Relaxed crystal structures

Pd5SiBi (P4/mmm), relaxed in r2SCAN:
{"group": "P4/mmm", "cell": {"a": 4.003, "c": 7.156}, "sites": [["Pd", "1a", 0, 0, 0], ["Pd", "4i", 0, 0.5, 0.3041], ["Si", "1b", 0, 0, 0.5], ["Bi", "1c", 0.5, 0.5, 0]]}

Pd3Tl2Bi (P6/mmm), relaxed in r2SCAN:
{"group": "P6/mmm", "cell": {"a": 5.761, "c": 4.592}, "sites": [["Pd", "3f", 0.5, 0, 0], ["Bi", "1a", 0, 0, 0], ["Tl", "2d", "1/3", "2/3", 0.5]]}

RbPd2Bi2 (I4/mmm), relaxed in r2SCAN:
{"group": "I4/mmm", "cell": {"a": 4.878, "c": 12.003}, "sites": [["Rb", "2a", 0, 0, 0], ["Pd", "4d", 0, 0.5, 0.25], ["Bi", "4e", 0, 0, 0.3525]]}

CsPd2Bi2 (I4/mmm), relaxed in r2SCAN:
{"group": "I4/mmm", "cell": {"a": 4.909, "c": 13.192}, "sites": [["Cs", "2a", 0, 0, 0], ["Pd", "4d", 0, 0.5, 0.25], ["Bi", "4e", 0, 0, 0.3382]]}

AcPdBi (P63mc), relaxed in r2SCAN:
{"group": "P6_3mc", "cell": {"a": 4.804, "c": 8.639}, "sites": [["Ac", "2a", 0, 0, 0], ["Pd", "2b", "1/3", "2/3", 0.2699], ["Bi", "2b", "1/3", "2/3", 0.7443]]}

AcPdBi (P63mc), relaxed in PBEsol:
{"group": "P6_3mc", "cell": {"a": 4.763, "c": 8.419}, "sites": [["Ac", "2a", 0, 0, 0], ["Pd", "2b", "1/3", "2/3", 0.2874], ["Bi", "2b", "1/3", "2/3", 0.7387]]}

KPd3Bi2 (P6/mmm), relaxed in r2SCAN:
{"group": "P6/mmm", "cell": {"a": 6.216, "c": 4.312}, "sites": [["K", "1a", 0, 0, 0], ["Bi", "2c", "1/3", "2/3", 0], ["Pd", "3g", 0.5, 0, 0.5]]}

SrPdBi (P63/mmc), relaxed in r2SCAN:
{"group": "P6_3/mmc", "cell": {"a": 4.667, "c": 9.19}, "sites": [["Sr", "2a", 0, 0, 0], ["Pd", "2c", "1/3", "2/3", 0.25], ["Bi", "2d", "1/3", "2/3", 0.75]]}

Pd3Bi2Te2 (P-3m1), relaxed in r2SCAN:
{"group": "P-3m1", "cell": {"a": 4.221, "c": 10.868}, "sites": [["Pd", "1a", 0, 0, 0], ["Pd", "2c", 0, 0, 0.2687], ["Bi", "2d", "1/3", "2/3", 0.1375], ["Te", "2d", "1/3", "2/3", 0.6202]]}

KPd3Bi4 (P-3m1), relaxed in r2SCAN:
{"group": "P-3m1", "cell": {"a": 4.276, "c": 13.687}, "sites": [["Pd", "1a", 0, 0, 0], ["Pd", "2c", 0, 0, 0.2093], ["Bi", "2d", "1/3", "2/3", 0.1094], ["Bi", "2d", "1/3", "2/3", 0.6972], ["K", "1b", 0, 0, 0.5]]}

RbPd3Bi4 (P-3m1), relaxed in r2SCAN:
{"group": "P-3m1", "cell": {"a": 4.284, "c": 14.015}, "sites": [["Pd", "1a", 0, 0, 0], ["Pd", "2c", 0, 0, 0.2039], ["Bi", "2d", "1/3", "2/3", 0.1067], ["Bi", "2d", "1/3", "2/3", 0.7052], ["Rb", "1b", 0, 0, 0.5]]}

KPd3Bi4 (R-3m), relaxed in r2SCAN:
{"group": "R-3m", "cell": {"a": 4.287, "c": 40.74}, "sites": [["Pd", "3a", 0, 0, 0], ["Pd", "6c", 0, 0, 0.0701], ["Bi", "6c", 0, 0, 0.3699], ["Bi", "6c", 0, 0, 0.2321], ["K", "3b", 0, 0, 0.5]]}

KPd3Bi4 (P-3m1), relaxed in PBEsol:
{"group": "P-3m1", "cell": {"a": 4.243, "c": 13.597}, "sites": [["Pd", "1a", 0, 0, 0], ["Pd", "2c", 0, 0, 0.2084], ["Bi", "2d", "1/3", "2/3", 0.1085], ["Bi", "2d", "1/3", "2/3", 0.6978], ["K", "1b", 0, 0, 0.5]]}
